Relaxed point defects in Ti6GaC (R-3)

Each is one defect in a periodic cell, named by the atoms that it adds and removes. Nearby atoms may have rearranged, and its site needn't be the most stable one. Unless it was free, the lattice is the bulk crystal's, which may come from another functional.

One interstitial I atom (C8Ga8ITi48, net moment 4.2 μB), relaxed in r2SCAN with the lattice free:
65
Lattice="7.9145 -4.4857 -4.739 -7.9381 -4.5046 -4.7593 0.005 9.0386 -4.7952" pbc="T T T"
Ti 0.455 -1.515 -11.932
Ti -1.672 0.58 -11.877
Ti 1.22 1.304 -11.895
Ga -3.961 2.277 -11.906
C -0.037 0.087 -10.732
Ga 2.844 -1.932 -10.265
Ti 0.862 -3.312 -9.632
Ti -3.558 0.627 -9.593
Ti -0.472 1.787 -9.575
Ti -5.614 2.869 -9.591
Ti 0.228 -6.123 -9.477
Ga -3.952 -2.239 -9.515
Ti -1.304 -1.08 -9.527
Ti 2.397 2.734 -9.528
Ti 5.384 3.279 -9.471
Ti -2.664 3.488 -9.49
Ga -7.916 4.521 -9.541
Ga 0.003 4.525 -9.537
Ti 1.479 -0.049 -9.363
Ti 4.356 0.347 -9.445
Ti -1.803 -3.87 -9.3
C 4.072 2.134 -8.36
C -3.983 2.293 -8.44
C -0.084 -4.472 -8.234
Ti -5.415 1.058 -7.498
Ti -4.363 4.129 -7.43
Ti 2.468 -1.871 -7.318
Ti 1.659 -4.937 -7.187
Ti -5.729 -1.73 -7.169
Ti -2.807 -1.029 -7.193
Ti 0.461 2.761 -7.162
Ti 3.713 3.892 -7.244
Ti 1.403 5.641 -7.176
Ga -3.936 6.759 -7.151
Ti -1.38 -5.621 -7.104
Ti -0.443 -2.753 -7.107
Ga -7.925 0 -7.146
Ga 0.051 -0.016 -7.14
Ti 2.819 1.05 -7.084
Ti 5.735 1.733 -7.118
Ti -1.639 4.936 -7.091
Ti -3.691 -3.879 -7.021
Ti -2.523 1.908 -7.006
Ti 4.36 -4.129 -6.8
Ti 5.426 -1.027 -6.698
C 0.115 4.501 -6.049
C -4.057 -2.121 -5.923
C 3.933 -2.266 -5.827
Ti 1.846 3.892 -4.991
Ti -4.414 -0.344 -4.87
Ti -1.408 0.042 -4.944
Ti 2.669 -3.485 -4.771
Ti -5.363 -3.272 -4.803
Ti -0.209 6.14 -4.8
Ti 5.612 -2.852 -4.69
Ti -2.377 -2.727 -4.749
Ti 0.493 -1.779 -4.705
Ti 3.573 -0.605 -4.661
Ti 1.328 1.106 -4.749
Ti -0.757 3.322 -4.663
I -2.924 1.993 -4.088
C 0.068 -0.081 -3.538
Ti -1.19 -1.298 -2.377
Ti 1.687 -0.541 -2.381
Ti -0.476 1.515 -2.333
